Relaxed structures: HfSe3 on Bi2Te3

In the stack, the two sheets are strained by up to about 3% to share a cell.

The stack (Bi22Hf18Se54Te33), relaxed in r2SCAN+rVV10:
127
Lattice="11.367 0 0 0.4201 16.0013 0 0 0 31.2906" pbc="T T F"
Te 11.315 0.003 6.997
Te 7.218 1.457 6.997
Te 3.122 2.91 6.997
Te 10.392 4.364 6.997
Te 6.296 5.819 6.995
Te 2.2 7.275 6.996
Te 9.472 8.729 6.996
Te 5.379 10.185 6.996
Te 1.285 11.642 6.996
Te 8.558 13.096 6.997
Te 4.463 14.549 6.997
Bi 2.402 0.482 8.714
Bi 9.675 1.938 8.713
Bi 5.58 3.397 8.711
Bi 1.484 4.852 8.711
Bi 8.756 6.307 8.713
Bi 4.661 7.76 8.714
Bi 0.565 9.217 8.715
Bi 7.836 10.667 8.717
Bi 3.742 12.12 8.718
Bi 11.014 13.575 8.719
Bi 6.918 15.028 8.714
Te 4.854 0.965 10.784
Te 0.758 2.42 10.78
Te 8.023 3.875 10.779
Te 3.925 5.338 10.773
Te 11.195 6.794 10.772
Te 7.103 8.248 10.77
Te 3.006 9.704 10.772
Te 10.283 11.159 10.774
Te 6.191 12.61 10.778
Te 2.1 14.057 10.781
Te 9.371 15.515 10.783
Bi 7.296 1.448 12.845
Bi 3.208 2.904 12.831
Bi 10.471 4.362 12.821
Bi 6.369 5.817 12.823
Bi 2.273 7.276 12.829
Bi 9.547 8.736 12.836
Bi 5.45 10.191 12.837
Bi 0.448 15.998 12.842
Bi 1.353 11.641 12.855
Bi 8.634 13.097 12.853
Bi 4.544 14.548 12.853
Te 1.566 4.846 14.54
Te 8.83 6.304 14.531
Te 4.724 7.76 14.545
Te 2.497 0.489 14.565
Te 9.771 1.94 14.553
Te 5.671 3.398 14.555
Te 0.626 9.207 14.566
Te 7.896 10.668 14.567
Te 3.809 12.116 14.573
Te 11.087 13.58 14.585
Te 7.003 15.024 14.584
Se 1.275 2.133 18.098
Se 5.189 5.14 18.11
Se 8.999 5.122 18.145
Se 1.439 7.455 18.102
Se 5.342 10.462 18.101
Se 1.573 12.805 18.112
Se 5.366 12.819 18.139
Se 9.132 12.806 18.121
Se 5.46 15.792 18.126
Se 9.272 15.8 18.107
Se 5.065 2.149 18.158
Se 8.838 2.156 18.178
Se 1.405 5.099 18.218
Se 5.233 7.496 18.208
Se 9.001 7.48 18.15
Se 1.563 10.448 18.155
Se 9.156 10.449 18.155
Se 1.678 15.777 18.159
Hf 3.161 0.966 19.733
Hf 6.952 0.954 19.738
Hf 10.743 0.967 19.734
Hf 3.315 6.302 19.748
Hf 7.107 6.29 19.746
Hf 10.891 6.309 19.746
Hf 3.46 11.636 19.728
Hf 7.245 11.628 19.729
Hf 11.037 11.641 19.733
Se 3.243 3.632 20.737
Se 7.028 3.628 20.737
Se 10.819 3.633 20.738
Se 3.382 8.968 20.736
Se 7.174 8.965 20.736
Se 10.965 8.97 20.735
Se 3.522 14.3 20.731
Se 7.312 14.296 20.73
Se 11.098 14.302 20.73
Se 1.273 0.968 21.687
Se 5.06 0.963 21.688
Se 8.852 0.96 21.689
Se 1.418 6.307 21.698
Se 5.21 6.294 21.698
Se 8.997 6.299 21.698
Se 1.562 11.636 21.685
Se 5.349 11.631 21.683
Se 9.137 11.635 21.685
Hf 1.347 3.633 22.689
Hf 5.136 3.631 22.691
Hf 8.924 3.631 22.689
Hf 1.488 8.969 22.69
Hf 5.277 8.967 22.688
Hf 9.067 8.969 22.688
Hf 1.627 14.3 22.684
Hf 5.416 14.3 22.684
Hf 9.205 14.3 22.687
Se 3.232 2.454 24.285
Se 7.023 2.453 24.284
Se 10.811 2.454 24.284
Se 3.249 4.81 24.286
Se 7.039 4.809 24.287
Se 10.827 4.81 24.285
Se 3.376 7.79 24.284
Se 7.164 7.79 24.283
Se 10.952 7.791 24.285
Se 3.391 10.146 24.284
Se 7.179 10.146 24.284
Se 10.968 10.147 24.284
Se 3.514 13.122 24.28
Se 7.302 13.122 24.28
Se 11.093 13.122 24.281
Se 3.529 15.478 24.281
Se 7.318 15.477 24.282
Se 11.108 15.478 24.282
